Relaxed structures: amorphous Ge44Sb14Te31Se11

A learned potential made each cell by melting and quenching, and DFT then relaxed it at 0 K.

A cell of the glass, with its volume free (44 Ge, 14 Sb, 11 Se and 31 Te atoms), relaxed in r2SCAN+rVV10:
100
Lattice="14.2986 0 0 0 14.2986 0 0 0 14.2986" pbc="T T T"
Ge 3.318 12.277 0.067
Se 5.193 3.995 0.336
Ge 11.929 12.213 0.283
Sb 13.845 8.949 0.402
Ge 7.997 12.112 0.408
Ge 9.018 0.204 0.629
Se 0.948 0.698 0.624
Sb 12.08 5.723 0.664
Ge 11.522 0.271 0.82
Se 14.078 11.508 0.992
Ge 6.447 10.062 1.064
Ge 6.058 7.495 1.342
Ge 3.01 4.001 1.468
Te 2.523 6.615 1.663
Te 8.184 6.08 1.919
Te 4.758 0.743 2.088
Te 10.122 11.434 2.103
Te 13.119 3.619 2.23
Ge 9.459 8.615 2.26
Te 8.508 2.16 2.356
Ge 3.677 12.678 2.47
Ge 5.427 11.059 3.09
Se 12.106 0.266 3.199
Ge 4.668 6.761 3.347
Te 11.633 7.44 3.625
Te 1.627 9.269 3.748
Ge 3.216 3.576 4.025
Ge 6.886 0.869 4.099
Ge 10.771 2.372 4.077
Se 1.902 12.961 4.067
Ge 0.798 6.569 4.235
Ge 4.282 9.133 4.213
Ge 10.162 5.291 4.44
Se 1.334 2.138 4.524
Se 8.428 9.16 4.516
Te 7.096 12.52 4.527
Ge 10.689 12.84 4.482
Ge 8.127 6.758 4.587
Te 12.707 10.907 4.782
Ge 5.179 2.411 5.183
Se 2.656 5.455 5.518
Ge 1.878 11.092 5.696
Ge 5.962 6.655 5.843
Ge 11.285 8.848 5.955
Ge 1.998 0.384 6.141
Te 8.985 1.028 6.131
Sb 13.425 3.497 6.254
Ge 6.361 4.241 6.408
Se 4.42 0.554 6.46
Te 4.239 10.304 6.597
Te 13.58 7.297 6.654
Te 12.895 0.785 7.066
Te 10.802 4.926 7.095
Ge 14.091 11.568 7.087
Ge 8.574 3.388 7.232
Te 7.736 7.019 8.024
Sb 2.846 7.363 8.024
Sb 0.551 9.178 8.378
Te 4.781 4.208 8.528
Sb 8.575 10.024 8.463
Te 10.45 12.331 8.462
Ge 0.248 3.841 8.702
Ge 0.817 13.784 8.797
Ge 12.246 10.342 8.947
Te 2.025 1.904 8.996
Sb 6.609 14.137 9.002
Ge 11.211 1.362 9.235
Te 2.829 11.899 9.34
Se 8.545 3.316 9.63
Ge 1.394 5.827 9.724
Ge 6.023 6.303 9.832
Te 10.496 8.494 9.831
Te 12.404 3.703 10.253
Te 4.307 8.264 10.312
Sb 6.2 2.406 10.351
Sb 8.968 14.06 10.735
Sb 5.127 12.572 10.891
Te 7.194 10.283 11.029
Sb 13.681 7.046 11.087
Ge 13.299 10.997 11.114
Ge 14.251 13.268 11.131
Se 2.905 4.734 11.283
Te 12.015 0.211 11.652
Te 7.34 5.828 12.03
Te 3.504 0.908 12.057
Sb 0.819 9.317 12.112
Ge 14.047 2.936 12.322
Ge 8.912 11.865 12.319
Ge 3.057 6.891 12.522
Ge 11.257 11.049 12.502
Te 8.077 1.578 12.91
Ge 1.553 13.535 13.097
Sb 0.147 5.437 13.349
Ge 5.268 6.207 13.638
Ge 1.966 2.636 13.735
Te 10.281 3.937 13.694
Te 11.201 8.695 13.657
Te 4.228 9.904 13.849
Sb 5.423 13.861 13.806
Ge 12.418 2.41 14.196

A cell of the glass, with its volume free (44 Ge, 14 Sb, 11 Se and 31 Te atoms), relaxed in r2SCAN+rVV10:
100
Lattice="14.3584 0 0 0 14.3584 0 0 0 14.3584" pbc="T T T"
Ge 9.687 1.007 0.053
Sb 13.749 8.046 0.086
Se 9.488 5.998 0.386
Ge 7.153 6.318 0.375
Ge 11.559 9.628 0.353
Ge 5.845 0.705 0.738
Sb 12.228 12.206 0.888
Se 14.018 0.744 1.18
Se 6.965 8.519 1.173
Sb 2.481 6.844 1.543
Ge 3.855 4.487 1.818
Ge 4.735 10.884 1.86
Ge 11.645 0.689 2.036
Ge 3.449 13.047 2
Sb 0.168 10.898 2.124
Sb 12.439 6.538 2.193
Te 8.382 14.299 2.176
Ge 9.003 11.685 2.305
Sb 10.318 8.556 2.487
Te 6.398 4.967 2.564
Ge 3.976 8.698 2.802
Ge 6.723 11.316 3.35
Se 4.639 0.412 3.377
Ge 0.177 0.464 3.467
Ge 1.553 12.755 3.497
Te 11.515 3.018 3.837
Sb 6.288 7.627 3.793
Se 3.178 3.466 3.894
Sb 0.063 3.131 4.13
Sb 13.757 7.728 4.43
Te 12.306 13.566 4.488
Ge 2.719 5.766 4.646
Ge 5.713 13.118 4.738
Sb 2.26 9.034 4.849
Sb 11.768 9.77 4.761
Te 9.037 6.207 4.939
Ge 7.509 10.16 5.411
Te 8.106 2.131 5.647
Ge 2.236 11.619 5.581
Ge 9.49 8.61 5.803
Ge 11.819 1.406 5.895
Te 9.286 12.162 5.952
Ge 13.52 5.607 6.139
Te 5.012 6.12 6.095
Ge 7.465 14.027 6.228
Te 14.346 1.597 6.695
Se 1.563 5.375 6.74
Ge 4.274 12.521 6.688
Ge 4.054 8.482 6.767
Te 0.001 11.509 6.998
Se 3.218 1.86 7.062
Ge 9.996 2.103 7.46
Te 10.764 4.6 7.631
Sb 5.807 10.438 7.599
Ge 8.384 5.875 7.727
Ge 12.08 9.175 8.025
Se 13.418 7.106 8.21
Ge 5.803 3.067 8.257
Ge 14.34 3.629 8.485
Te 9.489 8.377 8.476
Ge 3.386 14.175 8.492
Ge 7.382 14.061 8.712
Te 11.212 13.028 8.927
Te 2.613 8.112 9.019
Ge 2.306 2.899 9.091
Ge 0.917 10.319 9.176
Sb 13.791 14.064 9.416
Se 5.466 0.814 9.625
Te 7.481 11.671 9.693
Te 4.099 4.677 9.76
Ge 12.56 5.24 9.753
Sb 9.391 1.093 9.857
Te 7.808 3.688 10.101
Ge 4.265 10.018 10.098
Te 12.785 2.186 10.412
Te 13.087 9.725 10.527
Te 2.42 11.78 10.727
Te 2.214 1.258 11.117
Te 6.882 7.524 11.23
Se 11.146 6.512 11.495
Ge 11.111 12 11.507
Se 0.541 5.18 11.639
Ge 5.544 3.212 11.944
Ge 5.125 9.191 12.298
Ge 0.214 2.783 12.481
Te 8.874 13.438 12.605
Ge 9.862 4.534 12.771
Ge 5.747 5.679 12.764
Te 9.781 9.667 12.757
Te 13.183 13.141 12.759
Te 4.876 13.197 12.779
Ge 13.011 5.923 12.958
Te 3.483 7.184 13.115
Ge 5.772 10.968 13.937
Te 12.136 3.717 14.088
Ge 2.449 13.588 14.072
Te 7.52 2.674 14.196
Te 3.572 2.813 14.242
Te 1.841 10.903 14.227
Ge 8.244 11.359 14.217

A cell of the glass, with its volume free (44 Ge, 14 Sb, 11 Se and 31 Te atoms), relaxed in r2SCAN+rVV10:
100
Lattice="14.3771 0 0 0 14.3771 0 0 0 14.3771" pbc="T T T"
Sb 13.602 13.702 0.014
Ge 7.216 14.254 0.001
Ge 7.176 3.272 0.358
Ge 13.749 5.518 0.391
Sb 12.596 9.531 0.561
Te 5.233 1.372 0.754
Ge 1.831 2.539 0.848
Se 8.895 11.169 0.823
Te 13.644 3.052 1.183
Te 2.286 8.06 1.202
Te 0.056 11.449 1.475
Te 6.28 5.416 1.61
Ge 14.156 7.629 1.738
Te 8.818 14.297 2.144
Te 1.704 0.252 2.192
Sb 5.153 9.04 2.295
Ge 8.291 2.513 2.471
Te 10.672 3.491 2.662
Te 3.002 4.044 2.774
Te 5.565 11.9 2.901
Se 7.711 8.579 2.969
Sb 11.722 0.564 3.085
Ge 8.082 10.982 3.161
Ge 4.231 1.684 3.754
Ge 14.366 1.078 4.095
Ge 13.925 7.553 4.228
Te 11.332 7.839 4.177
Te 11.935 12.089 4.394
Ge 1.17 3.355 4.618
Te 6.74 2.516 4.734
Ge 6.658 14.152 4.676
Te 4.359 6.891 5.039
Se 8.369 5.562 5.121
Ge 10.162 1.463 5.19
Ge 3.888 11.556 5.157
Ge 9.5 11.588 5.233
Ge 0.072 5.441 5.535
Te 0.681 9.591 5.513
Sb 7.009 7.802 5.757
Te 0.994 13.664 5.78
Te 12.11 4.485 6.014
Se 8.758 13.785 6.058
Te 3.205 2.821 6.216
Se 5.299 10.041 6.535
Ge 11.06 8.358 6.716
Te 4.884 13.582 6.681
Te 12.244 1.069 6.939
Ge 12.966 12.794 6.917
Ge 9.144 10.116 7.316
Ge 8.864 5.245 7.418
Ge 3.406 7.037 7.474
Ge 13.3 9.227 7.454
Ge 1.187 5.931 7.724
Ge 6.735 11.577 7.799
Ge 1.564 1.433 7.94
Se 8.719 2.873 7.886
Ge 11.104 6.133 7.875
Sb 4.993 5.097 8.428
Se 10.523 11.858 8.554
Te 7.159 6.92 8.664
Sb 6.082 1.796 9.048
Ge 10.766 2.093 8.996
Se 0.194 7.787 8.979
Ge 3.618 8.956 9.209
Ge 12.301 10.497 9.368
Se 2.217 10.891 9.438
Sb 1.548 3.894 9.5
Sb 12.295 4.297 9.468
Te 3.483 0.748 9.851
Te 5.943 10.151 10.076
Te 7.637 14.092 10.242
Te 13.733 0.484 10.256
Te 10.866 8.453 10.326
Ge 10.97 0.023 10.659
Ge 3.595 5.128 10.685
Ge 3.898 11.999 10.951
Ge 3.187 7.541 11.238
Sb 13.091 6.998 11.381
Ge 13.477 11.282 11.424
Ge 6.553 3.052 11.477
Te 8.199 5.1 11.595
Ge 10.666 4.196 11.725
Sb 8.589 10.921 11.724
Ge 0.231 3.396 11.871
Sb 0.866 13.197 11.961
Ge 7.948 1.24 12.438
Ge 4.438 3.796 12.61
Te 5.477 7.372 12.559
Sb 2.52 1.912 12.651
Ge 13.973 9.214 12.67
Te 10.55 1.754 12.833
Te 11.482 12.222 12.881
Se 1.04 5.544 13.075
Ge 2.032 8.854 13.061
Se 3.48 10.777 13.301
Te 11.345 6.005 13.664
Sb 8.529 8.918 13.707
Ge 6.997 11.873 13.663
Ge 5.761 9.633 14.086
Ge 4.205 5.661 14.32

A cell of the glass, with its volume free (44 Ge, 14 Sb, 11 Se and 31 Te atoms), relaxed in r2SCAN+rVV10:
100
Lattice="14.3655 0 0 0 14.3655 0 0 0 14.3655" pbc="T T T"
Te 12.749 0.353 0.239
Te 0.682 5.053 0.166
Te 8.488 0.198 0.485
Sb 5.148 3.125 0.688
Sb 9.692 3.223 0.722
Te 6.084 11.329 0.759
Ge 4.072 6.241 1.15
Te 6.591 7.127 1.145
Se 9.276 9.851 1.282
Te 2.633 8.716 1.445
Te 12.963 8.797 1.431
Te 10.754 5.871 1.496
Sb 2.46 12.978 1.91
Ge 7.343 3.291 2.146
Sb 13.802 3.466 2.112
Sb 4.144 10.752 2.71
Ge 7.883 11.147 2.734
Ge 11.012 9.707 2.865
Ge 4.06 2.298 3.001
Ge 8.096 1.031 3.109
Ge 7.181 5.528 3.147
Sb 0.087 10.533 3.091
Sb 1.445 1.691 3.346
Te 5.136 14.262 3.412
Te 10.753 2.137 3.475
Sb 13.631 5.966 3.62
Te 11.918 12.067 3.606
Ge 9.491 6.06 3.78
Ge 9.045 13.115 3.868
Te 1.973 5.688 4.454
Ge 9.879 8.356 4.66
Te 7.501 9.367 4.776
Ge 5.017 3.341 5.119
Ge 10.359 4.158 5.2
Te 5.63 5.853 5.236
Se 13.564 9.389 5.389
Ge 1.628 3.239 5.472
Te 3.575 9.108 5.521
Ge 6.184 0.087 5.84
Se 7.091 2.287 5.783
Se 7.63 12.611 5.848
Ge 12.574 4.97 5.858
Te 1.931 12.789 6.102
Sb 12.99 0.493 6.187
Ge 13.881 3.047 6.671
Ge 2.662 6.909 6.802
Ge 13.878 11.559 6.804
Se 3.493 2.933 6.93
Te 10.206 0.486 6.975
Ge 10.623 8.204 7.033
Ge 0.322 7.932 7.096
Ge 10.13 3.043 7.49
Ge 12.527 6.714 7.65
Sb 3.453 10.724 7.91
Se 8.566 7.335 8
Te 10.729 10.679 8.035
Se 5.267 14.309 8.04
Ge 2.293 14.319 8.442
Sb 6.13 11.862 8.503
Te 0.479 9.905 8.827
Te 13.832 0.047 8.935
Te 7.938 3.701 8.939
Ge 13.977 2.698 9.071
Te 5.381 6.5 9.112
Ge 11.647 3.162 9.45
Te 1.372 5.75 9.524
Ge 11.701 5.575 9.758
Ge 9.259 5.91 9.839
Ge 4.131 8.729 9.821
Ge 11.045 13.472 9.887
Ge 12.307 9.508 10.015
Sb 8.423 10.041 10.064
Te 2.513 12.488 10.539
Se 4.815 2.72 10.787
Ge 1.065 3.543 10.896
Ge 2.671 1.573 10.983
Ge 10.904 1.455 11.088
Ge 8.416 2.049 11.051
Ge 2.438 7.452 11.209
Sb 5.276 12.621 11.205
Te 12.75 11.812 11.401
Te 8.754 12.514 11.444
Ge 6.163 0.906 11.578
Ge 6.06 6.739 11.615
Te 5.796 9.36 11.872
Se 12.441 6.047 11.975
Te 10.101 8.928 12.107
Sb 8.548 6.18 12.488
Se 0.781 8.584 12.455
Ge 13.653 4.006 12.566
Te 3.849 5.737 12.777
Ge 0.256 14.119 12.781
Se 7.886 3.612 12.856
Ge 10.649 11.445 13.228
Ge 11.817 2.402 13.256
Ge 2.563 10.089 13.331
Te 2.372 1.296 13.688
Ge 4.036 13.362 14.027
Ge 5.941 0.709 14.112
Te 0.684 11.825 14.352

A cell of the glass, with its volume free (44 Ge, 14 Sb, 11 Se and 31 Te atoms), relaxed in r2SCAN+rVV10:
100
Lattice="14.3446 0 0 0 14.3446 0 0 0 14.3446" pbc="T T T"
Ge 11.256 0.379 0.05
Ge 13.432 4.063 0.46
Ge 5.574 1.262 0.747
Se 3.003 8.286 0.992
Ge 0.65 9.19 1.02
Ge 10.974 8.366 1.168
Te 11.35 10.973 1.241
Ge 4.251 3.38 1.28
Ge 8.811 2.239 1.419
Se 1.178 11.559 1.399
Ge 8.595 7.629 1.53
Te 13.52 0.573 1.722
Ge 4.453 11.685 1.714
Te 3.439 14.102 1.664
Te 7.053 12.051 1.84
Ge 12.059 4.669 2.467
Ge 0.947 4.796 2.515
Ge 7.546 9.601 2.641
Se 2.342 2.818 2.655
Te 5.433 5.263 2.682
Ge 9.691 4.049 2.901
Ge 12.235 7.095 2.997
Ge 13.966 12.527 2.988
Te 6.871 1.312 3.226
Se 10.325 13.837 3.305
Ge 0.062 8.257 3.378
Sb 8.485 6.24 3.857
Ge 11.518 11.719 3.898
Sb 3.527 10.539 3.961
Te 2.105 6.686 4.084
Ge 3.695 0.32 4.309
Te 13.597 3.513 4.293
Te 5.681 8.722 4.327
Ge 5.95 3.423 4.516
Te 9.244 9.948 4.578
Te 1.045 14.159 4.737
Ge 9.928 3.143 5.185
Sb 10.861 7.109 5.312
Ge 10.034 0.649 5.372
Sb 4.872 12.546 5.495
Te 14.11 9.577 5.67
Sb 3.608 2.973 5.762
Te 7.734 3.946 6.394
Sb 11.939 4.503 6.451
Ge 7.187 9.981 6.469
Ge 1.448 5.854 6.623
Se 8.162 14.07 6.563
Se 11.993 0.518 6.682
Sb 2.268 12.404 6.742
Ge 12.917 12.516 6.686
Te 4.094 5.606 7.143
Ge 1.262 8.305 7.437
Se 7.557 7.817 7.52
Te 10.633 11.203 7.499
Sb 0.529 1.984 7.596
Te 4.827 1.587 7.941
Te 3.583 9.59 7.863
Sb 2.383 0.104 8.789
Sb 9.339 13.597 8.821
Sb 11.518 9.055 9.163
Ge 7.743 11.434 9.226
Te 10.613 3.598 9.329
Te 14.056 12.683 9.269
Te 1.293 4.055 9.352
Ge 14.247 9.038 9.469
Sb 12.886 0.977 9.611
Ge 8.144 8.844 9.62
Ge 4.203 3.708 9.713
Se 13.569 6.688 9.845
Te 6.846 4.927 10.054
Te 5.382 12.464 10.226
Ge 4.006 10.166 10.4
Te 7.522 0.986 10.67
Ge 5.926 8.686 10.96
Ge 14.278 2.762 11.172
Ge 12.199 4.094 11.343
Ge 8.667 3.377 11.436
Sb 11.935 10.551 11.682
Te 9.106 11.34 11.695
Te 4.29 1.938 12.03
Ge 5.698 6.407 11.969
Te 9.249 6.883 11.997
Ge 12.705 6.404 12.059
Se 3.347 5.89 12.166
Ge 2.439 10.91 12.239
Te 0.467 9.197 12.254
Te 2.38 13.537 12.384
Se 12.708 13.915 12.524
Sb 8.377 13.8 12.906
Ge 11.295 8.194 13.012
Ge 5.827 12.661 13.043
Te 6.349 9.877 13.312
Ge 3.163 3.809 13.417
Ge 0.831 2.79 13.474
Te 11.113 3.156 13.576
Ge 0.335 0.33 13.686
Se 14.333 6.064 13.787
Ge 7.476 6.394 13.9
Te 7.282 3.712 14.046
Ge 3.83 10.166 14.182

A cell of the glass, with its volume free (44 Ge, 14 Sb, 11 Se and 31 Te atoms), relaxed in r2SCAN+rVV10:
100
Lattice="14.3464 0 0 0 14.3464 0 0 0 14.3464" pbc="T T T"
Sb 5.471 6.024 0.103
Ge 5.348 11.536 0.065
Se 11.155 13.617 0.231
Te 3.747 1.07 0.331
Ge 1.537 13.969 0.313
Te 0.324 6.648 0.469
Se 7.63 12.61 0.846
Ge 1.783 11.612 0.956
Ge 13.803 10.992 1.392
Sb 11.047 3.182 1.492
Ge 9.441 5.352 1.497
Ge 10.82 7.403 1.7
Sb 9.133 9.453 1.661
Sb 2.539 3.299 1.773
Te 14.169 0.872 1.858
Ge 12.539 13.061 2.085
Te 3.126 8.3 2.189
Ge 4.666 4.936 2.37
Ge 3.198 10.854 2.881
Ge 5.686 11.2 3.026
Te 9.407 1.419 3.123
Se 6.938 7.624 3.075
Te 6.628 3.515 3.349
Sb 0.262 7.093 3.372
Ge 14.098 9.757 3.503
Ge 8.235 5.671 3.604
Te 5.347 13.866 3.613
Sb 2.262 1.119 3.741
Te 12.769 4.123 3.658
Ge 11.855 7.325 3.908
Ge 4.68 6.991 4.009
Ge 10.996 13.84 3.957
Te 11.783 9.893 4.667
Te 1.465 11.308 4.814
Te 9.071 12.261 4.813
Te 2.504 4.801 5.156
Sb 0.374 2.789 5.346
Ge 9.992 6.333 5.297
Ge 7.366 14.303 5.444
Se 12.343 0.539 5.634
Te 5.728 10.449 5.592
Sb 4.308 2.559 5.678
Ge 8.834 2.099 5.999
Ge 4.278 12.706 5.999
Sb 10.886 4.09 6.475
Se 6.529 5.562 6.615
Te 14.231 7.025 6.702
Te 9.264 8.338 6.785
Ge 12.785 12.715 6.818
Ge 6.704 3.189 6.926
Ge 14.265 9.71 7.26
Sb 3.929 7.77 7.488
Se 6.038 13.669 7.52
Ge 1.431 4.857 7.79
Te 2.618 1.868 7.864
Ge 9.86 1.009 8.077
Te 10.367 12.741 8.244
Ge 7.86 6.731 8.279
Ge 1.97 9.236 8.687
Ge 12.254 2.002 8.817
Te 14.059 14.158 8.751
Te 9.811 5.025 9.001
Se 7.013 10.422 9.006
Se 3.331 5.753 9.051
Ge 6.192 2.386 9.218
Ge 5.991 8.263 9.236
Ge 4.459 0.541 9.309
Te 12.404 9.89 9.345
Te 3.107 11.502 9.497
Sb 13.015 6.714 9.738
Se 8.038 0.883 9.849
Te 13.998 4.007 10.193
Ge 12.054 13.119 10.442
Te 6.585 4.511 10.723
Te 1.193 7.882 10.955
Se 11.397 1.228 11.102
Ge 8.992 2.889 11.271
Ge 7.117 11.027 11.293
Ge 14.018 10.025 11.4
Ge 1.485 11.714 11.495
Te 4.935 7.896 11.585
Te 9.668 8.418 11.551
Sb 9.415 12.293 11.769
Ge 3.26 1.662 11.91
Te 5.448 13.074 11.994
Ge 11.684 6.824 12.116
Te 0.733 14.178 12.171
Te 2.394 4.133 12.328
Ge 13.131 2.682 12.429
Sb 5.145 3.582 12.941
Te 11.123 4.4 12.918
Ge 6.337 9.532 13.076
Ge 7.742 13.883 13.147
Se 2.66 10.618 13.304
Sb 12.431 10.266 13.571
Te 8.096 1.981 13.781
Ge 8.064 5.692 13.778
Ge 8.258 8.181 13.798
Ge 12.421 7.715 14.242
Ge 9.88 11.528 14.309
